Relaxed surfaces of Cs5Y6Se12Cu (P321)

Miller indices refer to the conventional cell with roughly a = 7.2 Å, c = 33.5 Å. A slab's termination, or an adsorbate's site, needn't be the most stable one. Unless it was free, the lattice is the bulk crystal's, which may come from another functional.

A (0001) slab (20 Cs, 4 Cu, 48 Se and 24 Y atoms), relaxed in r2SCAN+rVV10:
96
Lattice="7.2454 0 0 0 12.5493 0 0 0 49.9342" pbc="T T F"
Cs 7.221 -0.001 8.408
Cu 3.62 2.09 10.679
Cu 0.004 8.367 10.65
Se 4.812 4.12 10.849
Se 1.191 6.329 10.845
Se 4.786 0.031 10.869
Se 1.253 2.081 10.864
Se 4.891 8.388 10.852
Se 1.184 10.425 10.865
Y 2.397 4.259 12.427
Y 6.022 6.233 12.415
Y 2.48 8.346 12.433
Y 6.067 2.114 12.487
Y 6.011 10.462 12.493
Y 2.385 12.51 12.503
Se 3.61 2.098 14.023
Se 0.01 4.191 14.03
Se 3.634 6.274 14.027
Se 0.014 8.358 14.02
Se 3.614 10.451 14.048
Se 7.235 0.001 14.051
Cs 4.82 0.008 16.642
Cs 1.213 2.099 16.637
Cs 4.83 4.181 16.628
Cs 1.211 6.281 16.626
Cs 4.843 8.359 16.631
Cs 1.2 10.445 16.639
Se 0 0 19.232
Se 3.623 2.094 19.236
Se 0 4.185 19.233
Se 3.623 6.274 19.233
Se 0.001 8.364 19.237
Se 3.624 10.456 19.232
Y 2.415 0 20.801
Y 6.039 2.092 20.801
Y 2.415 4.184 20.801
Y 6.038 6.274 20.802
Y 2.416 8.365 20.801
Y 6.038 10.458 20.801
Se 4.831 0 22.368
Se 1.208 2.092 22.368
Se 4.83 4.183 22.369
Se 1.208 6.275 22.37
Se 4.831 8.366 22.369
Se 1.208 10.458 22.368
Cs 0 0 24.966
Cs 3.623 2.092 24.967
Cs 0 4.183 24.967
Cs 3.623 6.275 24.968
Cs 0.001 8.366 24.967
Cs 3.623 10.458 24.967
Se 4.831 0 27.565
Se 1.208 2.092 27.565
Se 4.831 4.183 27.566
Se 1.208 6.275 27.566
Se 4.831 8.366 27.566
Se 1.208 10.458 27.565
Y 2.415 0.001 29.132
Y 6.038 2.09 29.133
Y 2.416 4.182 29.133
Y 6.038 6.275 29.134
Y 2.415 8.366 29.133
Y 6.039 10.459 29.133
Se 0.001 0 30.702
Se 3.623 2.09 30.701
Se 0 4.181 30.698
Se 3.623 6.274 30.702
Se 0.001 8.368 30.702
Se 3.623 10.46 30.697
Cs 1.207 2.094 33.306
Cs 4.835 4.176 33.297
Cs 1.197 6.266 33.293
Cs 4.823 8.379 33.295
Cs 1.221 10.465 33.304
Cs 4.833 12.543 33.308
Se 0.012 0.001 35.907
Se 3.632 2.084 35.904
Se 7.233 4.176 35.911
Se 3.612 6.274 35.883
Se 7.237 8.373 35.886
Se 3.637 10.466 35.914
Y 2.444 4.161 37.447
Y 6.008 6.314 37.431
Y 2.388 8.362 37.441
Y 2.399 0.042 37.519
Y 6.02 2.016 37.507
Y 6.103 10.478 37.501
Se 1.19 2.155 39.085
Se 4.876 4.194 39.07
Se 1.164 6.243 39.065
Se 4.806 8.399 39.069
Se 1.268 10.436 39.083
Se 4.814 12.495 39.09
Cu 7.242 4.185 39.256
Cu 3.627 10.457 39.284
Cs 3.598 6.276 41.527

A (11-20) slab (30 Cs, 6 Cu, 72 Se and 36 Y atoms), relaxed in r2SCAN+rVV10 with the first 48 atoms held:
144
Lattice="12.5493 0 0 0 33.5542 0 0 0 28.4638" pbc="T T F"
Se 0 2.598 13.02
Se 4.183 2.598 13.02
Se 8.366 2.598 13.02
Cs 4.183 8.333 13.028
Cs 8.373 8.333 13.016
Cs 12.542 8.333 13.016
Se 8.415 14.103 13
Se 12.508 14.103 12.988
Se 0.042 19.451 12.988
Se 4.134 19.451 13
Cs 0.007 25.222 13.016
Cs 4.176 25.222 13.016
Cs 8.366 25.222 13.028
Se 0 30.956 13.02
Se 4.183 30.956 13.02
Se 8.366 30.956 13.02
Se 4.176 14.103 13.073
Se 8.374 19.451 13.073
Y 2.091 4.167 14.227
Y 6.275 4.167 14.227
Y 10.458 4.167 14.228
Y 2.054 12.503 14.206
Y 6.312 12.503 14.207
Y 6.237 21.051 14.207
Y 10.495 21.051 14.206
Y 2.092 29.387 14.228
Y 6.274 29.387 14.227
Y 10.458 29.387 14.227
Y 10.457 12.503 14.271
Y 2.092 21.051 14.271
Cs 0 0 15.435
Cs 4.183 0 15.435
Cs 8.366 0 15.435
Se 0 5.736 15.435
Se 4.183 5.732 15.435
Se 8.366 5.736 15.435
Se 0 10.927 15.435
Se 4.183 10.942 15.435
Se 8.366 10.926 15.435
Cu 4.183 14.334 15.435
Cs 0 16.777 15.435
Cu 8.366 19.22 15.435
Se 0 22.627 15.435
Se 4.183 22.628 15.435
Se 8.366 22.612 15.435
Se 0 27.819 15.435
Se 4.183 27.819 15.435
Se 8.366 27.823 15.435
Cs 0 0 7.934
Cs 4.183 0 7.935
Cs 8.366 0 7.935
Cs 0 16.777 8.994
Se 2.091 2.618 9.331
Se 6.273 2.618 9.331
Se 10.457 2.618 9.33
Se 6.246 13.606 9.309
Se 2.071 13.676 9.328
Se 6.304 19.949 9.309
Se 10.478 19.878 9.328
Se 2.093 30.936 9.33
Se 6.276 30.936 9.331
Se 10.458 30.936 9.331
Se 10.449 13.825 9.489
Se 2.101 19.729 9.489
Y -0.001 3.982 10.664
Y 4.182 3.984 10.664
Y 8.365 3.982 10.664
Y 0.073 12.51 10.699
Y 8.272 12.518 10.706
Y 4.157 12.592 10.706
Y 4.277 21.036 10.706
Y 8.393 20.962 10.706
Y 12.476 21.044 10.699
Y 0.001 29.572 10.664
Y 4.185 29.572 10.664
Y 8.367 29.57 10.664
Cs 6.275 16.777 11.054
Cs 2.092 0 11.744
Cs 6.275 0 11.745
Cs 10.458 0 11.744
Se 2.09 5.644 11.76
Se 6.274 5.644 11.761
Se 10.457 5.642 11.759
Cu 10.452 14.302 11.783
Cu 2.097 19.252 11.783
Se 2.092 27.912 11.759
Se 6.275 27.911 11.761
Se 10.46 27.91 11.76
Se 2.102 10.879 11.944
Se 10.447 22.675 11.944
Se 6.245 10.88 11.95
Se 10.455 10.898 11.975
Se 2.095 22.657 11.975
Se 6.304 22.674 11.95
Cs 2.111 8.301 16.641
Cs 6.258 8.303 16.639
Cs 6.292 25.251 16.639
Cs 10.439 25.253 16.641
Se 2.092 2.672 16.727
Se 6.28 2.672 16.727
Se 10.46 2.675 16.732
Cs 10.456 8.342 16.74
Se 2.176 14.044 16.749
Se 6.173 14.038 16.748
Se 6.376 19.516 16.748
Se 10.373 19.51 16.749
Cs 2.093 25.212 16.74
Se 2.089 30.879 16.732
Se 6.27 30.882 16.727
Se 10.458 30.882 16.727
Se 10.469 14.145 16.979
Se 2.081 19.409 16.979
Y 0.21 12.284 17.742
Y 8.143 12.317 17.725
Y 4.407 21.238 17.725
Y 12.339 21.27 17.742
Y 0.003 4.342 17.777
Y 4.186 4.336 17.776
Y 8.369 4.342 17.777
Y 4.193 12.238 17.81
Y 8.356 21.316 17.81
Y 4.181 29.212 17.777
Y 8.363 29.219 17.776
Y 12.546 29.212 17.777
Se 2.095 5.703 19.138
Se 6.278 5.704 19.137
Se 10.461 5.718 19.145
Cu 10.461 13.27 19.068
Cu 2.089 20.284 19.068
Se 2.089 27.837 19.145
Se 6.271 27.85 19.137
Se 10.455 27.851 19.138
Se 2.109 10.871 19.16
Se 6.27 10.871 19.154
Se 6.279 22.683 19.154
Se 10.44 22.683 19.16
Se 10.462 11.049 19.426
Se 2.087 22.506 19.426
Cs 0.029 8.221 20.539
Cs 4.189 8.227 20.503
Cs 8.345 8.225 20.535
Cs 4.205 25.329 20.535
Cs 8.361 25.328 20.503
Cs 12.521 25.334 20.539

A (11-20) slab (50 Cs, 10 Cu, 120 Se and 60 Y atoms), relaxed in r2SCAN+rVV10 with the first 48 atoms held:
240
Lattice="12.5493 0 0 0 33.5542 0 0 0 35.7091" pbc="T T F"
Se 2.092 2.598 16.643
Se 6.275 2.598 16.643
Se 10.458 2.598 16.643
Cs 2.099 8.333 16.639
Cs 6.267 8.333 16.639
Se 2.141 14.103 16.623
Se 6.233 14.103 16.61
Se 6.316 19.451 16.61
Se 10.409 19.451 16.623
Cs 6.282 25.222 16.639
Cs 10.451 25.222 16.639
Se 2.092 30.956 16.643
Se 6.275 30.956 16.643
Se 10.458 30.956 16.643
Cs 10.458 8.333 16.651
Se 10.45 14.103 16.695
Se 2.099 19.451 16.695
Cs 2.091 25.222 16.651
Y 0.038 12.503 17.829
Y 8.329 12.503 17.828
Y 4.22 21.051 17.828
Y 12.512 21.051 17.829
Y 0.001 4.167 17.85
Y 4.183 4.167 17.851
Y 8.366 4.167 17.85
Y 4.183 12.503 17.894
Y 8.367 21.051 17.894
Y -0.001 29.387 17.85
Y 4.184 29.387 17.85
Y 8.366 29.387 17.851
Cs 2.092 0 19.058
Cs 6.275 0 19.058
Cs 10.458 0 19.058
Se 2.092 5.736 19.058
Se 6.275 5.736 19.058
Se 10.458 5.732 19.058
Se 2.092 10.926 19.058
Se 6.275 10.927 19.058
Se 10.458 10.942 19.058
Cu 10.458 14.334 19.058
Cs 6.275 16.777 19.058
Cu 2.092 19.22 19.058
Se 2.092 22.612 19.058
Se 6.275 22.627 19.058
Se 10.458 22.628 19.058
Se 2.092 27.823 19.058
Se 6.275 27.819 19.058
Se 10.458 27.819 19.058
Cs 0 0 7.875
Cs 4.183 0 7.875
Cs 8.366 0 7.875
Cs 0 16.777 8.534
Se 2.088 2.515 9.358
Se 6.271 2.515 9.358
Se 10.454 2.515 9.358
Se 6.242 13.8 9.367
Se 2.039 13.863 9.364
Se 10.511 19.692 9.364
Se 6.307 19.754 9.367
Se 2.095 31.039 9.358
Se 6.278 31.04 9.358
Se 10.462 31.039 9.358
Se 10.421 14.165 9.699
Se 2.129 19.39 9.699
Y 4.179 3.839 10.715
Y 8.362 3.84 10.716
Y 12.545 3.839 10.716
Y 4.135 12.787 10.738
Y 8.414 20.767 10.738
Y 0.004 29.715 10.716
Y 4.187 29.715 10.716
Y 8.37 29.715 10.715
Y 8.267 12.75 10.797
Y 0.042 12.752 10.787
Y 4.283 20.804 10.797
Y 12.508 20.802 10.787
Cs 6.275 16.777 11.344
Se 2.087 5.547 11.702
Se 6.268 5.547 11.702
Se 10.452 5.548 11.702
Se 2.097 28.006 11.702
Se 6.282 28.007 11.702
Se 10.463 28.007 11.702
Cs 2.091 0 11.822
Cs 6.275 0 11.823
Cs 10.458 0 11.822
Se 10.434 10.971 11.82
Se 2.116 22.583 11.82
Se 2.087 10.984 11.855
Se 6.225 10.982 11.865
Se 6.325 22.573 11.865
Se 10.462 22.57 11.855
Cu 10.428 14.491 12.02
Cu 2.122 19.063 12.02
Cs 8.343 8.319 12.625
Cs 12.539 8.317 12.627
Cs 0.01 25.237 12.627
Cs 4.207 25.235 12.625
Cs 4.167 8.32 12.65
Cs 8.383 25.234 12.65
Se 4.181 2.527 13.146
Se 8.365 2.528 13.146
Se 12.546 2.528 13.146
Se 0.003 31.026 13.146
Se 4.185 31.026 13.146
Se 8.368 31.027 13.146
Se 12.483 14.14 13.221
Se 4.163 14.199 13.178
Se 8.393 14.172 13.241
Se 0.066 19.414 13.221
Se 4.156 19.382 13.241
Se 8.386 19.356 13.178
Y 2.089 4.202 14.218
Y 6.273 4.202 14.218
Y 10.456 4.204 14.219
Y 10.435 12.399 14.238
Y 2.067 12.464 14.205
Y 6.281 12.47 14.197
Y 6.268 21.084 14.197
Y 10.482 21.091 14.205
Y 2.114 21.155 14.238
Y 2.094 29.35 14.219
Y 6.276 29.352 14.218
Y 10.46 29.352 14.218
Se -0.001 5.746 15.441
Se 4.182 5.742 15.441
Se 8.364 5.746 15.441
Se 0.001 27.808 15.441
Se 4.185 27.808 15.441
Se 8.368 27.812 15.441
Cs 0 0 15.506
Cs 4.183 0 15.506
Cs 8.366 0 15.506
Se 0 10.888 15.513
Se 4.175 10.911 15.52
Se 8.345 10.885 15.515
Cu 4.183 14.387 15.503
Cs 0 16.777 15.525
Cu 8.366 19.167 15.503
Se 8.374 22.643 15.52
Se 0 22.666 15.513
Se 4.204 22.669 15.515
Cs 4.184 8.318 20.137
Cs 8.372 8.321 20.14
Cs 12.543 8.317 20.136
Cs 0.007 25.237 20.136
Cs 4.177 25.233 20.14
Cs 8.365 25.236 20.137
Se 4.183 2.574 20.33
Se 8.368 2.572 20.33
Se 12.547 2.573 20.33
Se 8.434 14.122 20.324
Se 12.488 14.118 20.309
Se 0.061 19.436 20.309
Se 4.116 19.432 20.324
Se 0.003 30.981 20.33
Se 4.181 30.982 20.33
Se 8.367 30.981 20.33
Se 4.165 14.147 20.386
Se 8.384 19.407 20.386
Y 2.053 12.508 21.359
Y 6.307 12.52 21.368
Y 10.454 12.483 21.43
Y 6.242 21.035 21.368
Y 10.497 21.046 21.359
Y 2.095 21.071 21.43
Y 2.086 4.138 21.452
Y 6.279 4.138 21.452
Y 10.457 4.142 21.456
Y 2.092 29.412 21.456
Y 6.27 29.416 21.452
Y 10.464 29.416 21.452
Se 4.177 10.856 22.541
Se 8.373 22.699 22.541
Se 4.183 5.803 22.569
Se 8.378 5.83 22.584
Se 12.535 5.831 22.584
Se 12.542 10.842 22.583
Se 8.368 10.854 22.59
Se 0.007 22.712 22.583
Se 4.182 22.7 22.59
Se 0.014 27.723 22.584
Se 4.171 27.724 22.584
Se 8.367 27.751 22.569
Cu 4.179 14.267 22.737
Cs 0 16.777 22.738
Cu 8.371 19.288 22.737
Cs 0 0 23.11
Cs 4.181 0.001 23.109
Cs 8.368 -0.001 23.109
Cs 2.113 8.298 23.831
Cs 6.252 8.303 23.827
Cs 6.297 25.252 23.827
Cs 10.436 25.256 23.831
Se 2.085 2.777 24.032
Se 6.279 2.776 24.033
Se 10.457 2.779 24.039
Cs 10.451 8.356 23.966
Se 2.154 13.971 23.961
Se 6.189 13.968 23.958
Se 6.36 19.587 23.958
Se 10.395 19.584 23.961
Cs 2.098 25.198 23.966
Se 2.092 30.775 24.039
Se 6.27 30.778 24.033
Se 10.464 30.777 24.032
Se 10.464 14.091 24.132
Se 2.085 19.464 24.132
Y 0.186 12.209 24.9
Y 8.163 12.246 24.894
Y 4.386 21.309 24.894
Y 12.364 21.345 24.9
Y 4.182 4.479 24.972
Y 8.367 4.489 24.977
Y 12.547 4.489 24.978
Y 4.188 12.14 24.96
Y 8.361 21.414 24.96
Y 0.003 29.065 24.978
Y 4.183 29.065 24.977
Y 8.367 29.075 24.972
Cu 10.463 13.268 26.241
Cu 2.086 20.286 26.241
Se 2.099 10.839 26.341
Se 6.271 10.84 26.337
Se 6.278 22.714 26.337
Se 10.45 22.715 26.341
Se 2.092 5.818 26.365
Se 6.273 5.821 26.361
Se 10.456 5.823 26.389
Se 2.093 27.732 26.389
Se 6.276 27.733 26.361
Se 10.458 27.736 26.365
Se 10.456 11.049 26.623
Se 2.093 22.505 26.623
Cs 0.025 8.269 27.813
Cs 4.184 8.274 27.777
Cs 8.34 8.274 27.81
Cs 4.209 25.28 27.81
Cs 8.365 25.28 27.777
Cs 12.525 25.285 27.813

A (10-12) slab (20 Cs, 4 Cu, 48 Se and 24 Y atoms), relaxed in r2SCAN+rVV10:
96
Lattice="7.2454 0 0 0 35.8241 0 0 0 28.2728" pbc="T T F"
Cs 4.735 8.146 7.907
Se 1.139 2.284 8.158
Se 4.576 19.599 8.269
Cs 0.269 34.772 8.717
Se 0.113 10.238 9.084
Y 2.313 20.953 9.074
Se 0.093 22.515 9.124
Se 3.783 28.687 9.062
Y 6.095 3.138 9.261
Se 3.982 4.868 9.255
Cs 4.845 25.336 9.532
Cs 1.164 6.967 10.043
Y 2.33 11.448 10.084
Cu 3.6 18.552 10.128
Y 6.043 29.687 10.102
Se 0.969 31.356 10.091
Se 4.847 0.945 10.223
Se 4.594 13.016 10.251
Se 1.192 18.782 10.31
Y 6.019 20.467 10.535
Y 2.477 2.57 10.61
Se 3.644 9.309 11.143
Cs 3.618 33.633 11.051
Se 0.03 27.543 11.167
Se 3.627 21.938 11.267
Cs 7.012 15.604 11.357
Se 0.107 3.937 11.535
Y 2.419 29.14 11.454
Y 6.039 10.9 11.568
Cs 1.209 24.418 11.938
Se 1.252 0.3 12.008
Se 4.785 18.227 12.133
Cs 4.857 6.264 12.348
Se 1.197 12.407 12.366
Cu 3.61 12.695 12.375
Se 4.781 30.541 12.367
Y 2.395 19.712 12.785
Y 6.07 1.623 12.861
Se 3.64 26.893 12.937
Se 0.023 8.713 13.051
Se 7.242 21.213 13.128
Cs 0.015 32.943 13.052
Se 3.669 3.145 13.244
Y 6.053 28.269 13.726
Y 2.393 10.125 13.787
Cs 4.901 23.725 13.922
Se 4.823 11.719 14.121
Se 1.203 29.792 14.145
Se 4.826 35.262 14.127
Se 1.2 17.511 14.152
Cs 1.278 5.505 14.35
Y 2.43 0.961 14.547
Y 6.015 19.105 14.485
Se 0.047 26.085 15.029
Se 3.619 8.017 15.144
Se 3.646 20.517 15.222
Cs 3.638 32.111 15.22
Se 0.018 2.337 15.336
Y 2.447 27.607 15.411
Y 6.018 9.518 15.488
Cu 7.233 16.535 15.898
Se 4.819 16.823 15.907
Cs 1.234 22.966 15.925
Se 1.158 34.513 15.906
Se 1.162 11.003 16.14
Cs 4.831 4.812 16.335
Se 4.875 28.93 16.265
Y 2.417 18.33 16.705
Se 3.729 25.293 16.738
Y 6.042 0.09 16.819
Cs 3.39 13.626 16.916
Se 0.004 7.292 17.006
Se 3.653 1.687 17.106
Se 0.021 19.921 17.13
Cs 7.241 31.421 17.221
Y 2.396 8.763 17.738
Y 6.1 26.66 17.663
Se 4.815 10.448 17.963
Se 0.972 16.214 18.021
Se 1.225 28.285 18.05
Cu 7.222 10.678 18.145
Y 5.953 17.782 18.189
Cs 4.787 22.263 18.23
Se 4.591 33.699 18.181
Y 2.42 35.367 18.17
Cs 1.223 3.894 18.741
Se 0.359 24.362 19.017
Y 2.472 26.092 19.012
Se 3.716 6.715 19.149
Se 0.16 0.543 19.211
Y 5.936 8.277 19.199
Se 3.736 18.992 19.189
Cs 3.892 30.282 19.556
Se 0.954 9.631 20.003
Se 4.762 26.946 20.115
Cs 1.112 21.084 20.366

A (10-10) slab (20 Cs, 4 Cu, 48 Se and 24 Y atoms), relaxed in r2SCAN+rVV10 with the first 32 atoms held:
96
Lattice="7.2454 0 0 0 33.5542 0 0 0 26.9167" pbc="T T F"
Cs 3.623 0 12.415
Se 1.208 2.598 12.415
Y 6.037 4.167 12.415
Se 3.623 5.736 12.415
Cs 1.203 8.333 12.408
Se 3.623 10.926 12.415
Se 1.188 14.103 12.366
Cu 3.623 19.22 12.415
Se 1.26 19.451 12.408
Y 6.081 21.051 12.414
Se 3.623 22.612 12.415
Cs 1.216 25.222 12.415
Se 3.623 27.823 12.415
Y 6.038 29.387 12.415
Se 1.208 30.956 12.415
Y 6.016 12.503 12.452
Cs 0 0 14.506
Se 4.83 2.598 14.506
Y 2.415 4.167 14.506
Se 0 5.736 14.506
Cs 4.826 8.333 14.514
Se 0 10.927 14.506
Y 2.394 12.503 14.469
Se 4.798 14.103 14.548
Cs 0 16.777 14.506
Se 4.798 19.451 14.465
Y 2.394 21.051 14.544
Se 0 22.627 14.506
Cs 4.826 25.222 14.499
Se 0 27.819 14.506
Y 2.415 29.387 14.507
Se 4.83 30.956 14.506
Cs 1.477 25.197 7.624
Cs 1.413 8.217 7.663
Cs 3.363 33.538 7.671
Se 1.043 2.694 8.107
Se 3.803 5.601 8.097
Se 3.681 10.966 8.116
Se 1.102 19.776 8.07
Se 3.883 22.583 8.142
Se 3.798 27.917 8.116
Se 1.035 30.841 8.104
Se 0.96 13.933 8.253
Y 6.042 4.143 8.583
Y 5.917 12.428 8.564
Y 6.046 21.002 8.626
Y 6.039 29.381 8.582
Cs 2.29 16.88 9.703
Y 2.437 21.136 10.091
Y 2.418 4.152 10.168
Cs 4.752 8.286 10.194
Y 2.404 12.398 10.209
Cs 4.799 25.242 10.215
Y 2.417 29.386 10.162
Cs 0.058 33.545 10.188
Se 4.776 2.502 10.329
Se 0.06 5.808 10.317
Se 7.24 10.804 10.323
Se 0.063 27.734 10.329
Se 4.774 31.038 10.322
Se 4.794 14.128 10.391
Cu 7.207 14.329 10.36
Se 4.834 19.336 10.427
Se 0.048 22.699 10.377
Se 1.211 14.135 16.502
Y 5.984 20.954 16.463
Se 1.149 2.51 16.593
Se 3.677 5.813 16.596
Se 3.641 10.827 16.589
Cu 3.63 14.434 16.567
Se 3.722 22.726 16.554
Se 3.676 27.729 16.605
Se 1.146 31.04 16.594
Cs 3.673 0.001 16.731
Cs 1.139 8.324 16.739
Y 6.031 12.476 16.741
Se 1.204 19.587 16.678
Y 6.037 4.163 16.759
Cs 1.151 25.258 16.777
Y 6.031 29.392 16.758
Y 2.413 4.16 18.338
Y 2.408 29.392 18.34
Y 2.346 12.487 18.351
Y 2.539 21.158 18.448
Se 4.616 14.004 18.651
Se 4.656 2.7 18.811
Se 0.171 5.615 18.816
Se 0.103 11.013 18.799
Se 0.161 27.941 18.819
Se 4.65 30.851 18.811
Se 4.981 19.991 18.973
Cs 6.978 0.003 19.255
Cs 5.062 8.307 19.254
Cu 6.572 21.54 19.348
Cs 5.109 25.246 19.439
Se 0.943 23.056 19.617

A (11-20) slab (30 Cs, 6 Cu, 72 Se and 36 Y atoms), relaxed in r2SCAN+rVV10 with the first 48 atoms held:
144
Lattice="12.5493 0 0 0 33.5542 0 0 0 28.4638" pbc="T T F"
Se 0 2.598 13.02
Se 4.183 2.598 13.02
Se 8.366 2.598 13.02
Cs 4.183 8.333 13.028
Cs 8.373 8.333 13.016
Cs 12.542 8.333 13.016
Se 8.415 14.103 13
Se 12.508 14.103 12.988
Se 0.042 19.451 12.988
Se 4.134 19.451 13
Cs 0.007 25.222 13.016
Cs 4.176 25.222 13.016
Cs 8.366 25.222 13.028
Se 0 30.956 13.02
Se 4.183 30.956 13.02
Se 8.366 30.956 13.02
Se 4.176 14.103 13.073
Se 8.374 19.451 13.073
Y 2.091 4.167 14.227
Y 6.275 4.167 14.227
Y 10.458 4.167 14.228
Y 2.054 12.503 14.206
Y 6.312 12.503 14.207
Y 6.237 21.051 14.207
Y 10.495 21.051 14.206
Y 2.092 29.387 14.228
Y 6.274 29.387 14.227
Y 10.458 29.387 14.227
Y 10.457 12.503 14.271
Y 2.092 21.051 14.271
Cs 0 0 15.435
Cs 4.183 0 15.435
Cs 8.366 0 15.435
Se 0 5.736 15.435
Se 4.183 5.732 15.435
Se 8.366 5.736 15.435
Se 0 10.927 15.435
Se 4.183 10.942 15.435
Se 8.366 10.926 15.435
Cu 4.183 14.334 15.435
Cs 0 16.777 15.435
Cu 8.366 19.22 15.435
Se 0 22.627 15.435
Se 4.183 22.628 15.435
Se 8.366 22.612 15.435
Se 0 27.819 15.435
Se 4.183 27.819 15.435
Se 8.366 27.823 15.435
Cs 0 0 7.968
Cs 4.184 0 7.968
Cs 8.366 0 7.968
Se 2.092 2.628 9.329
Se 6.275 2.629 9.33
Se 10.457 2.629 9.329
Se 6.172 13.727 9.28
Se 6.378 19.828 9.28
Se 2.092 30.926 9.329
Se 6.274 30.925 9.33
Se 10.457 30.926 9.329
Se 10.507 13.983 9.476
Se 2.042 19.571 9.476
Y 8.313 12.661 10.644
Y 4.237 20.893 10.644
Y 0 3.986 10.671
Y 4.183 3.987 10.671
Y 8.366 3.989 10.672
Y 0 29.568 10.671
Y 4.183 29.566 10.672
Y 8.366 29.567 10.671
Y 12.293 12.445 10.834
Y 0.257 21.11 10.834
Y 4.46 12.494 10.896
Y 8.09 21.06 10.896
Cs 6.275 16.777 11.366
Se 2.098 11.098 11.502
Se 10.451 22.456 11.502
Se 2.091 5.672 11.744
Se 6.272 5.669 11.745
Se 10.462 5.667 11.744
Se 2.088 27.887 11.744
Se 6.278 27.885 11.745
Se 10.458 27.882 11.744
Cs 2.092 0 11.755
Cs 6.275 0 11.755
Cs 10.458 0 11.755
Se 6.363 10.873 11.849
Se 10.361 10.867 11.807
Cu 10.429 14.455 11.8
Cu 2.121 19.099 11.8
Se 2.189 22.687 11.807
Se 6.186 22.681 11.849
Cs 10.436 8.306 16.626
Se 2.14 14.03 16.621
Se 6.174 14.008 16.649
Se 10.673 14.063 16.57
Se 1.877 19.491 16.57
Se 6.376 19.546 16.649
Se 10.409 19.524 16.621
Cs 2.113 25.248 16.626
Se 2.089 2.67 16.698
Se 6.273 2.669 16.701
Se 10.454 2.669 16.701
Cs 6.291 8.319 16.662
Cs 6.258 25.236 16.662
Se 2.095 30.885 16.701
Se 6.277 30.885 16.701
Se 10.461 30.884 16.698
Cs 2.092 8.322 16.755
Cs 10.457 25.232 16.755
Y 4.182 4.335 17.783
Y 8.362 4.342 17.783
Y 12.543 4.337 17.782
Y 4.167 12.261 17.826
Y 12.508 12.269 17.839
Y 0.041 21.286 17.839
Y 8.382 21.293 17.826
Y 0.007 29.218 17.782
Y 4.187 29.212 17.783
Y 8.367 29.219 17.783
Y 8.274 12.335 18.086
Y 4.275 21.219 18.086
Cu 9.858 14.663 18.568
Cu 2.691 18.891 18.568
Cs 6.275 16.777 18.945
Se 10.504 10.78 19.008
Se 2.046 22.774 19.008
Se 2.086 5.674 19.143
Se 6.267 5.694 19.127
Se 10.454 5.696 19.121
Se 6.16 10.798 19.106
Se 6.389 22.756 19.106
Se 2.095 27.859 19.121
Se 6.282 27.86 19.127
Se 10.464 27.881 19.143
Se 2.065 10.979 19.16
Se 10.484 22.575 19.16
Se 8.384 14.205 20.14
Se 4.166 19.35 20.14
Cs 8.361 8.3 20.505
Cs 12.538 8.288 20.518
Cs 0.012 25.266 20.518
Cs 4.188 25.254 20.505
Cs 4.15 8.26 20.551
Cs 8.399 25.295 20.551

A (10-10) slab (20 Cs, 4 Cu, 48 Se and 24 Y atoms), relaxed in r2SCAN+rVV10 with the first 32 atoms held:
96
Lattice="7.2454 0 0 0 33.5542 0 0 0 26.9359" pbc="T T F"
Cs 0 0 12.422
Se 4.83 2.598 12.422
Y 2.416 4.167 12.422
Se 0 5.732 12.422
Cs 4.838 8.333 12.422
Se 0 10.942 12.422
Y 2.458 12.503 12.423
Se 4.883 14.103 12.43
Cu 0 14.334 12.422
Y 2.393 21.051 12.385
Se 0 22.628 12.422
Cs 4.826 25.222 12.429
Se 0 27.819 12.422
Y 2.415 29.387 12.422
Se 4.83 30.956 12.422
Se 4.81 19.451 12.471
Cs 3.623 0 14.514
Se 1.208 2.598 14.514
Y 6.037 4.167 14.514
Se 3.623 5.736 14.514
Cs 1.203 8.333 14.507
Se 3.623 10.926 14.514
Se 1.188 14.103 14.465
Cu 3.623 19.22 14.514
Se 1.26 19.451 14.506
Y 6.081 21.051 14.513
Se 3.623 22.612 14.514
Cs 1.216 25.222 14.514
Se 3.623 27.823 14.514
Y 6.038 29.387 14.514
Se 1.208 30.956 14.514
Y 6.016 12.503 14.551
Se 0.77 22.974 7.369
Cs 5.097 25.301 7.524
Cs 5.08 8.374 7.634
Cu 6.462 21.387 7.597
Cs 6.982 0.02 7.684
Se 4.894 19.824 8.042
Se 4.653 2.714 8.113
Se 0.168 5.638 8.123
Se 4.63 13.868 8.126
Se 0.172 27.944 8.108
Se 4.661 30.853 8.116
Se 0.179 10.999 8.154
Y 2.51 21.164 8.488
Y 2.411 4.177 8.591
Y 2.37 12.538 8.634
Y 2.415 29.402 8.589
Y 6.01 12.504 10.102
Cs 3.876 16.753 10.092
Cs 3.676 0.009 10.193
Y 6.036 4.172 10.167
Cs 1.157 8.335 10.208
Se 1.213 19.566 10.234
Cs 1.15 25.259 10.154
Y 6.036 29.396 10.175
Se 1.148 2.517 10.33
Se 3.678 5.821 10.34
Se 3.738 22.735 10.334
Se 3.68 27.732 10.319
Se 1.15 31.045 10.335
Se 3.658 10.857 10.375
Se 1.191 14.225 10.431
Y 5.994 20.948 10.493
Y 2.371 12.606 16.443
Se 4.814 19.33 16.505
Se 4.772 2.509 16.601
Se 0.058 5.822 16.617
Se 0.116 10.819 16.601
Se 0.035 22.697 16.561
Se 0.055 27.733 16.596
Se 4.771 31.037 16.606
Se 4.835 13.988 16.702
Cs 4.78 25.219 16.728
Cs 0.054 33.545 16.743
Y 2.413 4.158 16.761
Cs 4.773 8.296 16.782
Cs 0.253 16.801 16.844
Y 2.388 21.05 16.834
Y 2.413 29.382 16.769
Y 6.038 4.152 18.347
Y 5.993 21.016 18.302
Y 6.034 29.377 18.345
Y 6.132 12.39 18.448
Se 1.038 2.701 18.82
Se 3.795 5.61 18.828
Se 1.008 19.686 18.81
Se 3.802 22.555 18.782
Se 3.791 27.917 18.813
Se 1.03 30.84 18.823
Se 1.271 13.73 18.894
Cu 2.84 12.167 19.339
Cs 1.458 25.181 19.302
Cs 3.359 33.534 19.252
Cs 1.475 8.253 19.412
Se 4.393 10.58 19.567
